Relaxed structures: R-3c Ni3C(10-14) on P63/mmc Nb2AlC(0001)

3 cells of Ni3C(10-14) on 11 of Nb2AlC(0001), with [3-2-1-1] along [5-4-10]; the film is strained by +0.6% and −1.5% in the plane and +0.8% along its normal. The learned potential PET-MAD placed the film on the substrate, for up to three pairs of terminations. DFT then relaxed up to 6 Å on each side of the interface, with the rest of the substrate held and the rest of the film rigid, and the same atoms of each slab alone.

The strained slab of R-3c Ni3C(10-14) alone (30 C and 90 Ni atoms), relaxed in r2SCAN+rVV10:
120
Lattice="-1.5483 8.0452 0 -10.8381 -2.6817 0 0 0 25.6" pbc="T T F"
Ni -7.362 -1.003 7.084
Ni -11.491 0.786 7.084
Ni -3.899 1.173 7.099
Ni -8.027 2.96 7.098
Ni -12.153 4.749 7.098
Ni -4.78 5.255 7.084
Ni -5.123 -0.743 7.794
Ni -9.252 1.045 7.794
Ni -1.085 1.234 7.79
Ni -5.215 3.022 7.789
Ni -9.343 4.809 7.79
Ni -2.542 5.516 7.794
C -8.164 -0.214 8.458
Ni -6.743 1.04 8.523
C -2.744 1.121 8.452
Ni -10.872 2.829 8.524
C -6.874 2.909 8.452
C -1.455 4.255 8.459
C -11.002 4.697 8.454
C -5.583 6.043 8.458
Ni -4.163 7.298 8.523
Ni -9.563 -1.449 8.559
Ni -2.854 3.021 8.557
Ni -6.983 4.808 8.558
Ni -7.049 -1.462 9.421
Ni -11.178 0.325 9.421
Ni -4.403 1.059 9.427
Ni -8.532 2.847 9.427
Ni -4.469 4.795 9.422
Ni -1.823 7.317 9.427
Ni -8.675 0.385 10.219
Ni -1.96 1.146 10.217
Ni -6.088 2.934 10.217
Ni -10.217 4.722 10.218
Ni -1.966 4.855 10.219
Ni -6.094 6.642 10.219
Ni -10.269 -1.504 11.062
C -6.205 -1.421 11.056
C -0.822 -0.065 11.053
C -10.334 0.367 11.056
Ni -6.309 0.447 11.075
C -4.95 1.723 11.053
Ni -10.438 2.235 11.075
Ni -3.559 2.965 11.062
C -9.079 3.51 11.053
Ni -7.688 4.753 11.062
C -3.625 4.837 11.056
Ni -3.729 6.705 11.075
Ni -7.884 -1.477 11.874
Ni -3.824 0.467 11.871
Ni -7.952 2.255 11.871
Ni -1.175 2.992 11.874
Ni -12.081 4.043 11.871
Ni -5.303 4.78 11.874
Ni -9.543 0.407 12.729
Ni -1.341 0.551 12.724
Ni -5.47 2.338 12.724
Ni -9.599 4.126 12.724
Ni -2.834 4.876 12.729
Ni -6.963 6.664 12.729
C -8.422 -0.837 13.548
Ni -7.059 0.426 13.545
C -3.001 0.505 13.55
Ni -11.188 2.214 13.545
C -7.129 2.293 13.55
C -1.713 3.632 13.548
C -11.258 4.081 13.55
C -5.842 5.42 13.548
Ni -4.479 6.683 13.545
Ni -9.786 -2.098 13.552
Ni -3.076 2.372 13.552
Ni -7.205 4.159 13.552
Ni -4.671 0.457 14.36
Ni -8.8 2.245 14.36
Ni -0.589 2.385 14.355
Ni -4.717 4.173 14.355
Ni -8.846 5.96 14.355
Ni -2.09 6.714 14.36
Ni -8.952 -0.197 15.217
Ni -2.19 0.549 15.225
Ni -6.319 2.337 15.225
Ni -10.448 4.124 15.225
Ni -2.243 4.273 15.217
Ni -6.371 6.061 15.217
Ni -10.536 -2.118 16.006
C -10.62 -0.252 16.036
Ni -6.565 -0.171 16.012
C -5.195 1.088 16.037
Ni -10.694 1.617 16.012
Ni -3.827 2.351 16.006
C -9.324 2.875 16.037
Ni -7.955 4.139 16.006
C -3.911 4.218 16.036
C -8.04 6.005 16.036
Ni -3.985 6.087 16.012
C -2.615 7.345 16.037
Ni -4.099 -0.15 16.895
Ni -8.227 1.637 16.895
Ni -1.428 2.38 16.892
Ni -5.557 4.168 16.892
Ni -9.685 5.955 16.892
Ni -1.518 6.107 16.895
Ni -9.821 -0.205 17.712
Ni -1.588 -0.061 17.703
Ni -5.717 1.727 17.703
Ni -9.846 3.515 17.703
Ni -3.112 4.265 17.712
Ni -7.241 6.053 17.712
Ni -7.432 -0.169 18.369
Ni -11.561 1.618 18.369
Ni -3.238 1.68 18.38
Ni -7.367 3.468 18.38
Ni -11.496 5.256 18.38
Ni -4.851 6.088 18.369
C -8.729 -1.436 18.512
C -3.222 -0.136 18.516
C -7.351 1.652 18.516
C -2.019 3.034 18.512
C -11.479 3.44 18.516
C -6.148 4.822 18.512
